Relaxed structures: Im-3m Na(110) on Pnma Co2Si(101)

10 cells of Na(110) on 4 of Co2Si(101), with [3-3-1] along [1-1-1]; the film is strained by +2.3% and −2.1% in the plane and +0.5% along its normal. The learned potential PET-MAD placed the film on the substrate, for up to three pairs of terminations. DFT then relaxed up to 6 Å on each side of the interface, with the rest of the substrate held and the rest of the film rigid, and the same atoms of each slab alone.

The interface (Co96Na40Si48), relaxed in r2SCAN+rVV10:
184
Lattice="3.6593 8.4718 0 -10.9778 8.4718 0 0 0 35.84" pbc="T T F"
Si -2.745 2.813 7.005
Si 0.915 2.813 7.005
Si -6.404 11.285 7.005
Si -2.745 11.285 7.005
Co -0.915 1.147 7.294
Co -8.233 9.619 7.294
Co -4.574 9.619 7.294
Co -0.915 9.619 7.294
Co -6.399 5.1 7.614
Co -2.74 5.1 7.614
Co 0.919 5.1 7.614
Co -8.233 6.932 7.599
Co -4.574 6.932 7.599
Co -0.915 6.932 7.599
Co 2.745 6.932 7.599
Si -10.062 8.226 7.618
Si -6.403 8.226 7.618
Si -2.744 8.226 7.618
Si 0.915 8.226 7.618
Co -6.399 13.572 7.614
Co -0.915 3.404 8.104
Co -8.234 11.876 8.104
Co -4.575 11.876 8.104
Co -0.915 11.876 8.104
Co -10.062 10.155 8.96
Co -6.403 10.155 8.96
Co -2.744 10.155 8.96
Co 0.915 10.155 8.96
Si -4.572 5.392 9.231
Si -0.913 5.392 9.231
Si -8.232 13.864 9.231
Si -4.572 13.864 9.231
Co -6.404 6.737 9.407
Co -2.745 6.737 9.407
Co 0.915 6.737 9.407
Co -8.232 8.513 9.421
Co -4.573 8.513 9.421
Co -0.914 8.513 9.421
Co 2.745 8.513 9.421
Co -6.404 15.209 9.407
Co -2.743 4.096 9.731
Co 0.917 4.096 9.731
Co -6.402 12.568 9.731
Co -2.743 12.568 9.731
Si -0.914 2.35 10.112
Si -8.232 10.822 10.112
Si -4.573 10.822 10.112
Si -0.914 10.822 10.112
Si -10.062 8.545 10.828
Si -6.403 8.545 10.828
Si -2.744 8.545 10.828
Si 0.915 8.545 10.828
Co -8.233 6.806 11.148
Co -4.574 6.806 11.148
Co -0.914 6.806 11.148
Co 2.745 6.806 11.148
Co -2.745 2.365 11.466
Co 0.915 2.365 11.466
Co -4.573 4.192 11.48
Co -0.914 4.192 11.48
Co -6.404 10.837 11.466
Co -2.745 10.837 11.466
Co -8.232 12.664 11.48
Co -4.573 12.664 11.48
Si -6.403 5.51 11.639
Si -2.743 5.51 11.639
Si 0.916 5.51 11.639
Si -6.403 13.982 11.639
Co -8.233 9.152 11.988
Co -4.574 9.152 11.988
Co -0.915 9.152 11.988
Co 2.744 9.152 11.988
Co -6.399 7.479 12.845
Co -2.739 7.481 12.848
Co 0.914 7.482 12.848
Co -6.406 15.952 12.846
Si -0.919 2.654 13.197
Si -8.234 11.123 13.19
Si -4.571 11.123 13.191
Si -0.914 11.125 13.198
Co -4.57 5.81 13.347
Co -0.914 5.809 13.349
Co -6.402 12.452 13.349
Co -8.233 14.28 13.347
Co -4.571 14.28 13.344
Co -2.747 3.984 13.354
Co 0.912 3.981 13.355
Co -2.742 12.454 13.351
Co -10.069 9.837 13.71
Co -6.399 9.835 13.706
Co -2.739 9.837 13.716
Co 0.91 9.841 13.723
Si -8.234 8.109 14.028
Si -4.568 8.117 14.034
Si -0.913 8.125 14.039
Si 2.739 8.118 14.034
Si -6.399 5.834 14.7
Si -2.742 5.84 14.701
Si 0.915 5.841 14.696
Si -6.403 14.305 14.697
Co -4.575 4.086 15.094
Co -0.923 4.074 15.095
Co -8.231 12.543 15.085
Co -4.57 12.553 15.08
Co -0.922 1.465 15.446
Co -10.068 8.14 15.432
Co -6.404 8.136 15.429
Co -8.233 9.941 15.417
Co -4.569 9.941 15.436
Co -2.74 8.143 15.451
Co 0.915 8.142 15.452
Co -0.914 9.937 15.465
Si 0.91 2.756 15.718
Si -6.394 11.238 15.702
Si -2.734 11.252 15.705
Si -2.752 2.769 15.751
Co -8.234 6.462 15.84
Co -4.571 6.48 15.847
Co 2.748 6.463 15.848
Co -0.909 6.475 15.85
Co -2.752 4.82 16.68
Co 0.925 4.794 16.661
Co -6.389 13.27 16.675
Co -2.757 13.297 16.689
Si -8.245 8.38 17.143
Si -4.573 8.407 17.201
Si -0.91 8.374 17.235
Si 2.742 8.377 17.194
Co -0.917 3.102 17.3
Co -10.066 9.678 17.327
Co -6.422 9.673 17.298
Co -2.746 9.7 17.316
Co 0.914 9.679 17.346
Co -8.207 11.561 17.267
Co -4.536 11.608 17.261
Co -0.937 11.618 17.307
Co -6.404 7.02 17.579
Co -2.74 7.011 17.596
Co 0.926 6.982 17.575
Co -6.411 15.472 17.565
Si -0.903 5.364 17.827
Si -8.232 13.827 17.841
Si -4.581 5.428 17.86
Si -4.601 13.918 17.883
Na 1.036 3.49 19.495
Na -6.268 11.646 19.471
Na -2.739 3.874 19.571
Na -2.827 12.431 19.597
Na -1.091 0.897 19.835
Na -1.238 9.681 19.784
Na -8.036 8.567 19.892
Na -4.401 7.803 19.973
Na -0.01 6.774 20.246
Na -6.95 14.828 20.288
Na -3.63 10.463 22.842
Na -0.678 3.748 22.911
Na -4.688 4.571 22.882
Na -7.652 11.411 22.89
Na -2.188 7.13 23.034
Na -10.164 8.853 23.044
Na 0.45 9.654 23
Na -4.93 13.857 22.956
Na 1.913 6.291 23.141
Na -6.21 7.993 23.105
Na 1.35 3.338 25.899
Na -2.675 4.185 25.899
Na -0.114 6.727 25.899
Na -4.139 7.574 25.899
Na -8.164 8.421 25.899
Na 2.448 9.268 25.899
Na -1.577 10.116 25.899
Na -5.603 10.963 25.899
Na -3.041 13.504 25.899
Na -7.066 14.351 25.899
Na -0.662 3.766 28.871
Na -4.688 4.613 28.871
Na 1.899 6.307 28.871
Na -2.126 7.154 28.871
Na -6.151 8.002 28.871
Na -10.177 8.849 28.871
Na 0.435 9.696 28.871
Na -3.59 10.543 28.871
Na -7.615 11.39 28.871
Na -5.054 13.932 28.871

The strained slab of Im-3m Na(110) alone (Na40), relaxed in r2SCAN+rVV10:
40
Lattice="3.6593 8.4718 0 -10.9778 8.4718 0 0 0 22.4" pbc="T T F"
Na 1.359 3.342 6.775
Na -2.665 4.188 6.777
Na -0.109 6.727 6.774
Na -4.129 7.574 6.778
Na -8.155 8.428 6.767
Na 2.453 9.267 6.774
Na -1.562 10.12 6.774
Na -5.589 10.962 6.78
Na -3.031 13.511 6.772
Na -7.054 14.357 6.784
Na -0.657 3.769 9.696
Na -4.684 4.621 9.696
Na 1.889 6.303 9.7
Na -2.112 7.161 9.703
Na -6.153 8 9.698
Na -10.177 8.844 9.701
Na 0.445 9.707 9.702
Na -3.573 10.551 9.705
Na -7.611 11.387 9.701
Na -5.054 13.924 9.702
Na 1.353 3.339 12.661
Na -2.672 4.186 12.661
Na -0.111 6.728 12.661
Na -4.136 7.575 12.661
Na -8.161 8.422 12.661
Na 2.451 9.269 12.661
Na -1.575 10.116 12.661
Na -5.6 10.963 12.661
Na -3.038 13.505 12.661
Na -7.064 14.352 12.661
Na -0.66 3.766 15.633
Na -4.685 4.614 15.633
Na 1.902 6.308 15.633
Na -2.123 7.155 15.633
Na -6.149 8.002 15.633
Na -10.174 8.85 15.633
Na 0.438 9.697 15.633
Na -3.587 10.544 15.633
Na -7.612 11.391 15.633
Na -5.051 13.933 15.633

The interface (Co96Na40Si48), relaxed in r2SCAN+rVV10:
184
Lattice="3.6593 8.4718 0 -10.9778 8.4718 0 0 0 35.84" pbc="T T F"
Co -10.063 9.952 7.085
Co -6.404 9.952 7.085
Co -2.744 9.952 7.085
Co 0.915 9.952 7.085
Si -4.574 5.409 7.281
Si -0.915 5.409 7.281
Si -8.233 13.881 7.281
Si -4.574 13.881 7.281
Co -6.404 6.699 7.403
Co -2.745 6.699 7.403
Co 0.915 6.699 7.403
Co -6.404 15.171 7.403
Co -8.232 8.578 7.46
Co -4.573 8.578 7.46
Co -0.913 8.578 7.46
Co 2.746 8.578 7.46
Co -2.745 4.085 7.643
Co 0.914 4.085 7.643
Co -6.404 12.556 7.643
Co -2.745 12.556 7.643
Si -0.914 2.569 7.807
Si -8.233 11.041 7.807
Si -4.574 11.041 7.807
Si -0.914 11.041 7.807
Si -10.062 8.485 8.817
Si -6.403 8.485 8.817
Si -2.744 8.485 8.817
Si 0.916 8.485 8.817
Co -8.233 6.841 9.13
Co -4.574 6.841 9.13
Co -0.914 6.841 9.13
Co 2.745 6.841 9.13
Co -2.744 2.362 9.364
Co 0.915 2.362 9.364
Co -4.575 4.197 9.418
Co -0.916 4.197 9.418
Co -6.404 10.834 9.364
Co -2.745 10.834 9.364
Co -8.234 12.668 9.418
Co -4.575 12.668 9.418
Si -6.404 5.526 9.558
Si -2.744 5.526 9.558
Si 0.915 5.526 9.558
Si -6.404 13.998 9.558
Co -0.915 0.713 9.946
Co -8.233 9.185 9.946
Co -4.574 9.185 9.946
Co -0.915 9.185 9.946
Co -6.404 7.467 10.817
Co -2.745 7.467 10.817
Co 0.915 7.467 10.817
Co -6.404 15.939 10.817
Si -0.914 2.667 11.128
Si -8.233 11.138 11.128
Si -4.574 11.138 11.128
Si -0.915 11.138 11.128
Co -2.745 3.984 11.262
Co 0.915 3.984 11.262
Co -4.575 5.801 11.319
Co -0.915 5.801 11.319
Co -6.404 12.456 11.262
Co -2.745 12.456 11.262
Co -8.234 14.273 11.319
Co -4.575 14.273 11.319
Co -10.062 9.841 11.608
Co -6.403 9.841 11.608
Co -2.744 9.841 11.608
Co 0.916 9.841 11.608
Si -8.233 8.101 11.951
Si -4.574 8.101 11.951
Si -0.915 8.101 11.951
Si 2.744 8.101 11.951
Si -6.407 5.801 12.689
Si -2.742 5.803 12.689
Si 0.917 5.796 12.696
Si -6.406 14.267 12.695
Co -4.574 4.076 13.028
Co -0.911 4.073 13.03
Co -8.234 12.543 13.031
Co -4.578 12.546 13.028
Co -10.067 8.12 13.349
Co -6.408 8.122 13.341
Co -2.744 8.121 13.338
Co 0.915 8.121 13.346
Co -0.914 1.46 13.368
Co -8.235 9.927 13.369
Co -4.574 9.932 13.361
Co -0.911 9.937 13.361
Si -2.741 2.787 13.527
Si 0.913 2.782 13.537
Si -6.406 11.251 13.535
Si -2.742 11.257 13.525
Co -8.238 6.467 13.834
Co -4.577 6.467 13.827
Co -0.912 6.459 13.838
Co 2.745 6.459 13.842
Co -2.73 4.747 14.687
Co 0.923 4.74 14.707
Co -6.41 13.209 14.709
Co -2.746 13.214 14.694
Si -8.24 8.411 15.117
Si -4.576 8.413 15.093
Si -0.91 8.414 15.079
Si 2.742 8.409 15.099
Co -10.062 9.734 15.24
Co -6.408 9.722 15.232
Co -2.75 9.733 15.219
Co 0.914 9.751 15.232
Co -0.922 3.083 15.289
Co -8.243 11.542 15.28
Co -4.569 11.538 15.267
Co -0.898 11.551 15.279
Co -6.42 7.082 15.531
Co -2.745 7.071 15.511
Co 0.923 7.068 15.534
Co -6.407 15.548 15.553
Si -4.559 5.422 15.807
Si -0.907 5.426 15.844
Si -4.574 13.926 15.828
Si -8.234 13.933 15.858
Si 0.913 2.896 16.849
Si -6.398 11.393 16.771
Si -2.747 11.381 16.8
Si -2.756 2.862 16.933
Co -0.919 1.378 17.009
Co -0.934 9.844 17.011
Co -8.228 9.844 17.059
Co -4.581 9.836 17.052
Co -6.387 5.343 17.192
Co -2.744 5.352 17.225
Co -4.579 7.225 17.178
Co -0.924 7.256 17.182
Co -6.385 13.782 17.23
Co 0.915 5.319 17.256
Co -8.235 7.22 17.279
Co 2.734 7.256 17.271
Si -10.071 8.541 17.391
Si -6.404 8.521 17.417
Si -2.753 8.522 17.364
Si 0.896 8.543 17.352
Co -4.599 4.027 17.601
Co -0.921 4.008 17.635
Co -8.213 12.478 17.601
Co -4.561 12.482 17.578
Na -2.162 10.546 19.593
Na -6.059 11.055 19.617
Na -0.315 6.619 19.741
Na 1.046 3.349 19.803
Na 2.306 9.46 19.767
Na -7.4 14.505 19.776
Na -2.886 4.144 19.923
Na -4.346 7.547 19.852
Na -8.404 8.638 19.871
Na -3.487 13.892 19.874
Na 0.112 9.9 22.82
Na -3.923 10.751 22.846
Na -0.912 3.954 22.909
Na -4.994 4.824 22.868
Na 1.622 6.54 22.912
Na -2.387 7.352 22.911
Na -6.434 8.21 22.918
Na -10.462 9.054 22.919
Na -7.899 11.597 22.865
Na -5.371 14.161 22.927
Na 1.076 3.617 25.796
Na -2.949 4.465 25.796
Na -0.388 7.006 25.796
Na -4.413 7.853 25.796
Na -8.438 8.7 25.796
Na 2.174 9.548 25.796
Na -1.851 10.395 25.796
Na -5.877 11.242 25.796
Na -3.315 13.784 25.796
Na -7.34 14.631 25.796
Na -0.936 4.045 28.767
Na -4.962 4.892 28.767
Na 1.625 6.586 28.767
Na -2.4 7.434 28.767
Na -6.425 8.281 28.767
Na -10.451 9.128 28.767
Na 0.161 9.975 28.767
Na -3.864 10.822 28.767
Na -7.889 11.67 28.767
Na -5.328 14.211 28.767

The interface (Co96Na40Si48), relaxed in r2SCAN+rVV10:
184
Lattice="3.6593 8.4718 0 -10.9778 8.4718 0 0 0 35.84" pbc="T T F"
Co -0.913 3.285 6.753
Co -8.232 11.757 6.753
Co -4.573 11.757 6.753
Co -0.913 11.757 6.753
Co -10.062 10.156 7.513
Co -6.402 10.156 7.513
Co -2.743 10.156 7.513
Co 0.916 10.156 7.513
Si -4.574 5.34 7.749
Si -0.914 5.34 7.749
Si -8.233 13.812 7.749
Si -4.574 13.812 7.749
Co -6.404 6.662 7.938
Co -2.744 6.662 7.938
Co 0.915 6.662 7.938
Co -8.232 8.537 7.912
Co -4.572 8.537 7.912
Co -0.913 8.537 7.912
Co 2.746 8.537 7.912
Co -6.404 15.133 7.938
Co -2.744 4.033 8.178
Co 0.915 4.033 8.178
Co -6.404 12.505 8.178
Co -2.744 12.505 8.178
Si -0.914 2.28 8.669
Si -8.232 10.751 8.669
Si -4.573 10.751 8.669
Si -0.914 10.751 8.669
Si -10.062 8.531 9.252
Si -6.402 8.531 9.252
Si -2.743 8.531 9.252
Si 0.916 8.531 9.252
Co -8.233 6.818 9.612
Co -4.574 6.818 9.612
Co -0.914 6.818 9.612
Co 2.745 6.818 9.612
Co -2.745 2.379 9.976
Co 0.914 2.379 9.976
Co -4.574 4.197 9.96
Co -0.915 4.197 9.96
Co -6.404 10.851 9.976
Co -2.745 10.851 9.976
Co -8.233 12.669 9.96
Co -4.574 12.669 9.96
Si -6.403 5.517 10.087
Si -2.744 5.517 10.087
Si 0.916 5.517 10.087
Si -6.403 13.989 10.087
Co -8.233 9.15 10.472
Co -4.574 9.15 10.472
Co -0.915 9.15 10.472
Co 2.745 9.15 10.472
Co -6.404 7.486 11.301
Co -2.745 7.486 11.301
Co 0.915 7.486 11.301
Co -6.404 15.957 11.301
Si -0.914 2.653 11.68
Si -8.233 11.125 11.68
Si -4.574 11.125 11.68
Si -0.914 11.125 11.68
Co -2.745 3.987 11.819
Co 0.915 3.987 11.819
Co -4.575 5.813 11.841
Co -0.916 5.813 11.841
Co -6.404 12.459 11.819
Co -2.745 12.459 11.819
Co -8.234 14.284 11.841
Co -4.575 14.284 11.841
Co -10.063 9.821 12.154
Co -6.404 9.821 12.154
Co -2.744 9.821 12.154
Co 0.915 9.821 12.154
Si -8.233 8.101 12.488
Si -4.574 8.101 12.488
Si -0.915 8.101 12.488
Si 2.744 8.101 12.488
Si -6.401 5.809 13.235
Si -2.743 5.811 13.238
Si 0.913 5.813 13.234
Si -6.405 14.286 13.229
Co -4.571 4.093 13.559
Co -0.917 4.093 13.561
Co -8.237 12.564 13.558
Co -4.572 12.563 13.557
Co -0.915 1.456 13.898
Co -10.064 8.115 13.878
Co -6.403 8.112 13.871
Co -2.745 8.113 13.878
Co 0.914 8.116 13.884
Co -8.235 9.931 13.896
Co -4.572 9.928 13.894
Co -0.911 9.925 13.895
Si -6.405 11.262 14.041
Si -2.741 11.262 14.046
Si -2.742 2.792 14.052
Si 0.913 2.793 14.05
Co -8.234 6.447 14.387
Co -4.573 6.443 14.404
Co -0.912 6.446 14.405
Co 2.744 6.45 14.392
Co 0.912 4.731 15.245
Co -6.408 13.194 15.232
Co -2.742 4.733 15.257
Co -2.744 13.197 15.252
Si -8.235 8.4 15.623
Si -4.571 8.4 15.627
Si -0.91 8.401 15.638
Si 2.747 8.4 15.634
Co -10.064 9.754 15.736
Co -6.404 9.751 15.724
Co -2.74 9.754 15.739
Co -0.923 3.102 15.801
Co 0.917 9.757 15.751
Co -8.242 11.575 15.805
Co -4.572 11.569 15.793
Co -0.905 11.567 15.786
Co -6.403 7.09 16.056
Co -2.736 7.097 16.072
Co 0.92 7.092 16.084
Co -6.406 15.55 16.067
Si -8.223 13.909 16.446
Si -4.587 13.896 16.434
Si -4.589 5.414 16.465
Si -0.902 5.431 16.472
Si -2.725 11.529 17.249
Si -2.758 3.046 17.293
Si 0.89 3.016 17.287
Si -6.401 11.47 17.265
Co -0.905 1.381 17.488
Co -8.234 9.841 17.474
Co -4.563 9.842 17.472
Co -0.911 9.859 17.485
Co -6.447 5.309 17.729
Co -2.748 5.31 17.714
Co 0.949 5.255 17.717
Co -6.4 13.697 17.71
Co -8.218 7.254 17.8
Co -4.583 7.251 17.817
Co 2.76 7.253 17.846
Co -0.907 7.254 17.866
Si -10.044 8.551 17.864
Si -6.398 8.591 17.859
Si -2.743 8.569 17.886
Si 0.929 8.567 17.889
Na -0.986 4.043 19.505
Na -4.636 4.08 19.487
Na -8.225 12.041 19.56
Na -4.52 12.029 19.553
Na -6.186 14.973 20.209
Na -0.477 0.941 20.289
Na 1.094 6.563 20.273
Na -2.907 6.87 20.292
Na -6.472 7.046 20.276
Na -0.692 9.43 20.279
Na -3.446 4.207 23.043
Na -6.393 11.056 23.019
Na 0.538 3.471 23.084
Na -8.946 8.569 23.181
Na -2.472 10.233 23.207
Na -3.839 13.592 23.162
Na -0.939 6.826 23.317
Na 1.592 9.327 23.347
Na -7.857 14.437 23.292
Na -4.894 7.643 23.381
Na -0.002 0.478 26.135
Na -1.466 3.867 26.135
Na -5.491 4.714 26.135
Na 1.096 6.409 26.135
Na -2.929 7.256 26.135
Na -6.954 8.103 26.135
Na -0.368 9.797 26.135
Na -4.393 10.645 26.135
Na -8.418 11.492 26.135
Na -5.857 14.033 26.135
Na 0.547 3.447 29.107
Na -3.478 4.295 29.107
Na -0.916 6.836 29.107
Na -4.942 7.683 29.107
Na -8.967 8.531 29.107
Na 1.645 9.378 29.107
Na -2.38 10.225 29.107
Na -6.405 11.072 29.107
Na -3.844 13.614 29.107
Na -7.869 14.461 29.107
